Relaxed structures: I4/mmm Bi2O2Se(101) on P63/mmc BaAgP(0001)

4 cells of Bi2O2Se(101) on 6 of BaAgP(0001), with [1-3-1] along [1-210]; the film is strained by +4.5% and +0.4% in the plane and −1.6% along its normal. The learned potential PET-MAD placed the film on the substrate, for up to three pairs of terminations. DFT then relaxed up to 6 Å on each side of the interface, with the rest of the substrate held and the rest of the film rigid, and the same atoms of each slab alone.

The interface (30 Ag, 30 Ba, 48 Bi, 48 O, 30 P and 24 Se atoms), relaxed in r2SCAN+rVV10:
210
Lattice="4.4837 7.7661 0 -8.9675 7.7661 0 0 0 57.6" pbc="T T F"
Ba -0.002 0.079 7.018
Ba -4.486 7.845 7.018
Ba -0.002 7.845 7.018
Ag -4.486 5.013 8.661
Ag -0.002 5.013 8.661
P -6.726 6.474 8.712
P -2.243 6.474 8.712
P 2.241 6.474 8.712
Ag -4.486 12.779 8.661
Ag -6.725 9.187 8.919
Ag -2.241 9.187 8.919
Ag 2.243 9.187 8.919
P -0.001 2.54 9.06
P -4.484 10.307 9.06
P -0.001 10.307 9.06
Ba -2.244 3.928 11.053
Ba 2.24 3.928 11.053
Ba -4.487 7.725 11.08
Ba -0.003 7.725 11.08
Ba -2.244 11.694 11.053
Ba -4.487 15.491 11.08
Ag 0 2.589 13.286
P -4.484 5.177 13.286
P 0 5.177 13.286
Ag -6.726 6.472 13.286
Ag -2.242 6.472 13.286
Ag 2.242 6.472 13.286
P -6.726 9.06 13.286
P -2.242 9.06 13.286
P 2.242 9.06 13.286
Ag -4.484 10.355 13.286
Ag 0 10.355 13.286
P -4.484 12.943 13.286
Ba 0 0 15.502
Ba -2.242 3.883 15.502
Ba 2.242 3.883 15.502
Ba -4.484 7.766 15.502
Ba 0 7.766 15.502
Ba -2.242 11.649 15.502
P 0 2.589 17.718
Ag -4.484 5.177 17.718
Ag 0 5.177 17.718
P -6.726 6.472 17.718
P -2.242 6.472 17.718
P 2.242 6.472 17.718
Ag -6.726 9.06 17.718
Ag -2.242 9.06 17.718
Ag 2.242 9.06 17.718
P -4.484 10.355 17.718
P 0 10.355 17.718
Ag -4.484 12.943 17.718
Ba 0 0 19.934
Ba -2.242 3.883 19.934
Ba 2.242 3.883 19.934
Ba -4.484 7.766 19.934
Ba 0 7.766 19.934
Ba -2.242 11.649 19.934
Ag 0 2.589 22.15
P -4.484 5.177 22.15
P 0 5.177 22.15
Ag -6.726 6.472 22.15
Ag -2.242 6.472 22.15
Ag 2.242 6.472 22.15
P -6.726 9.06 22.15
P -2.242 9.06 22.15
P 2.242 9.06 22.15
Ag -4.484 10.355 22.15
Ag 0 10.355 22.15
P -4.484 12.943 22.15
Ba -2.22 3.833 24.294
Ba 2.23 3.86 24.414
Ba -0.023 7.823 24.359
Ba -4.508 7.888 24.446
Ba -2.283 11.653 24.393
Ba -4.469 15.511 24.433
Ag -4.449 5.344 26.308
P -0.027 10.359 26.327
Ag -0.049 5.432 26.448
P 2.294 6.37 26.394
P -6.742 6.461 26.392
P -0.008 2.557 26.487
P -2.284 6.562 26.623
Ag 2.208 8.828 26.632
Ag -6.794 8.939 26.921
Ag -2.184 9.085 26.919
Ag -4.434 13.019 26.909
P -4.51 10.435 27.281
Ba -2.273 3.791 28.152
Ba 1.634 4.112 28.734
Ba -1.434 12.037 28.755
Bi -4.131 9.787 29.85
Bi -2.512 6.422 30.031
O -0.581 3.815 30.204
Bi -4.563 13.718 30.162
Bi -1.333 1.516 30.253
O -1.818 8.313 30.382
O -8.493 8.033 30.458
O -3.17 11.793 30.511
Se -5.033 6.876 30.923
Se 1.85 6.821 31.119
Se 0.639 10.731 31.187
Se -6.166 10.834 31.456
O -1.702 5.978 32.078
O -0.622 1.994 32.246
O -3.905 13.758 32.231
Bi -0.172 4.301 32.268
Bi -1.127 8.476 32.426
O -2.75 9.886 32.447
Bi -2.35 12.058 32.565
Bi -7.864 8.245 32.652
Bi -3.374 5.548 33.641
Bi 3.193 5.54 33.722
Bi -4.503 9.382 33.699
Bi 2.073 9.448 33.754
O -1.74 3.852 33.971
O -2.804 7.693 34.003
O 3.894 7.711 34.026
O -3.977 11.612 34.036
Se -6.137 6.674 34.893
Se 0.682 6.697 34.926
Se -7.273 10.555 34.926
Se -0.464 10.577 34.955
O -1.64 1.788 35.846
O -2.761 5.671 35.846
O -3.882 9.554 35.846
O -5.003 13.437 35.846
Bi 0.047 0.113 36.225
Bi -1.073 3.996 36.225
Bi -2.195 7.879 36.225
Bi -3.315 11.762 36.225
Bi -4.505 5.167 37.262
Bi 2.22 5.167 37.262
Bi -5.626 9.05 37.262
Bi 1.099 9.05 37.262
O -2.817 3.518 37.643
O -3.938 7.401 37.643
O 2.787 7.401 37.643
O -5.059 11.284 37.643
Se 0.575 2.487 38.566
Se -7.272 6.37 38.566
Se -0.546 6.37 38.566
Se -1.667 10.253 38.566
O -3.892 5.315 39.487
O 2.834 5.315 39.487
O -5.013 9.198 39.487
O 1.713 9.198 39.487
Bi -2.204 3.64 39.866
Bi -3.325 7.523 39.866
Bi 3.4 7.523 39.866
Bi -4.446 11.406 39.866
Bi 1.089 4.811 40.904
Bi -6.757 8.694 40.904
Bi -0.032 8.694 40.904
Bi -1.152 12.577 40.904
O -5.069 7.044 41.285
O 1.656 7.044 41.285
O -6.19 10.927 41.285
O 0.535 10.927 41.285
Se -0.556 2.131 42.207
Se -1.677 6.014 42.207
Se -2.798 9.897 42.207
Se -3.919 13.78 42.207
O -5.023 4.958 43.129
O 1.703 4.958 43.129
O -6.144 8.842 43.129
O 0.582 8.842 43.129
Bi -3.335 3.284 43.508
Bi -4.456 7.167 43.508
Bi 2.269 7.167 43.508
Bi -5.577 11.05 43.508
Bi -0.042 4.455 44.545
Bi -7.888 8.338 44.545
Bi -1.163 8.338 44.545
Bi -2.284 12.221 44.545
O -6.2 6.688 44.927
O 0.525 6.688 44.927
O -7.321 10.571 44.927
O -0.595 10.571 44.927
Se -1.687 1.775 45.849
Se -2.808 5.658 45.849
Se -3.929 9.541 45.849
Se -5.05 13.424 45.849
O 0.607 4.644 46.758
O -7.24 8.527 46.758
O -0.514 8.527 46.758
O -1.635 12.41 46.758
Bi -5.386 6.741 47.053
Bi 1.34 6.741 47.053
Bi -6.507 10.624 47.053
Bi 0.219 10.624 47.053
Bi -0.977 4.085 48.36
Bi -8.823 7.967 48.36
Bi -2.098 7.967 48.36
Bi -3.219 11.851 48.36
O 0.657 2.532 48.59
O -7.189 6.415 48.59
O -0.464 6.415 48.59
O -1.584 10.298 48.59
Se -3.946 5.505 49.473
Se 2.78 5.505 49.473
Se -5.067 9.388 49.473
Se 1.659 9.388 49.473
O -0.239 4.394 50.372
O -8.085 8.277 50.372
O -1.36 8.277 50.372
O -2.481 12.16 50.372
Bi -6.3 6.424 50.563
Bi 0.425 6.424 50.563
Bi -7.421 10.307 50.563
Bi -0.696 10.307 50.563

The strained slab of I4/mmm Bi2O2Se(101) alone (48 Bi, 48 O and 24 Se atoms), relaxed in r2SCAN+rVV10:
120
Lattice="4.4837 7.7661 0 -8.9675 7.7661 0 0 0 33.6" pbc="T T F"
Bi -1.497 2.026 6.614
Bi -2.618 5.909 6.614
Bi -3.738 9.792 6.614
Bi -4.859 13.676 6.614
O -0.849 4.074 6.805
O -8.695 7.958 6.805
O -1.97 7.957 6.806
O -3.09 11.84 6.805
Se -4.968 6.869 7.676
Se 1.758 6.869 7.676
Se -6.089 10.752 7.676
Se 0.636 10.751 7.676
O -0.616 2.059 8.579
O -1.737 5.943 8.579
O -2.857 9.825 8.579
O -3.978 13.709 8.58
Bi -0.127 4.38 8.812
Bi -7.973 8.264 8.812
Bi -1.248 8.264 8.813
Bi -2.369 12.146 8.812
Bi -3.583 5.64 10.135
Bi 3.143 5.64 10.135
Bi -4.704 9.524 10.135
Bi 2.022 9.523 10.135
O -1.69 3.828 10.419
O -2.812 7.711 10.419
O 3.914 7.711 10.419
O -3.932 11.595 10.419
Se -6.088 6.656 11.358
Se 0.638 6.656 11.358
Se -7.209 10.539 11.358
Se -0.483 10.539 11.358
O -1.658 1.806 12.264
O -2.779 5.689 12.264
O -3.9 9.572 12.264
O -5.021 13.455 12.264
Bi 0.029 0.131 12.643
Bi -1.091 4.014 12.643
Bi -2.212 7.897 12.643
Bi -3.333 11.78 12.643
Bi -4.523 5.185 13.681
Bi 2.202 5.185 13.681
Bi -5.644 9.068 13.681
Bi 1.081 9.068 13.681
O -2.835 3.535 14.062
O -3.956 7.418 14.062
O 2.769 7.418 14.062
O -5.077 11.301 14.062
Se 0.557 2.505 14.984
Se -7.289 6.388 14.984
Se -0.564 6.388 14.984
Se -1.685 10.271 14.984
O -3.91 5.332 15.906
O 2.816 5.332 15.906
O -5.031 9.216 15.906
O 1.695 9.215 15.906
Bi -2.222 3.658 16.285
Bi -3.343 7.541 16.285
Bi 3.382 7.541 16.285
Bi -4.464 11.424 16.285
Bi 1.071 4.829 17.322
Bi -6.775 8.712 17.322
Bi -0.05 8.712 17.322
Bi -1.17 12.595 17.322
O -5.087 7.062 17.704
O 1.638 7.062 17.704
O -6.208 10.945 17.704
O 0.517 10.945 17.704
Se -0.574 2.149 18.626
Se -1.695 6.032 18.626
Se -2.816 9.915 18.626
Se -3.937 13.798 18.626
O -5.041 4.976 19.548
O 1.685 4.976 19.548
O -6.161 8.859 19.548
O 0.564 8.859 19.548
Bi -3.353 3.301 19.927
Bi -4.474 7.184 19.927
Bi 2.251 7.184 19.927
Bi -5.595 11.067 19.927
Bi -0.059 4.473 20.964
Bi -7.906 8.356 20.964
Bi -1.18 8.356 20.964
Bi -2.301 12.239 20.964
O 1.628 2.823 21.345
O -6.218 6.706 21.345
O 0.507 6.706 21.345
O -0.613 10.589 21.345
Se -1.705 1.793 22.268
Se -2.826 5.676 22.268
Se -3.947 9.559 22.268
Se -5.068 13.442 22.268
O 0.589 4.661 23.177
O -7.258 8.544 23.177
O -0.532 8.544 23.177
O -1.653 12.427 23.177
Bi -5.404 6.759 23.471
Bi 1.322 6.759 23.471
Bi -6.525 10.642 23.471
Bi 0.201 10.642 23.471
Bi 0.126 0.219 24.779
Bi -0.995 4.102 24.779
Bi -2.116 7.985 24.779
Bi -3.237 11.868 24.779
O 0.639 2.55 25.009
O -7.207 6.433 25.009
O -0.481 6.433 25.009
O -1.602 10.316 25.009
Se -3.963 5.522 25.892
Se 2.762 5.522 25.892
Se -5.084 9.405 25.892
Se 1.641 9.405 25.892
O -0.257 4.412 26.791
O -8.103 8.295 26.791
O -1.378 8.295 26.791
O -2.499 12.178 26.791
Bi -6.318 6.442 26.982
Bi 0.407 6.442 26.982
Bi -7.439 10.325 26.982
Bi -0.714 10.325 26.982
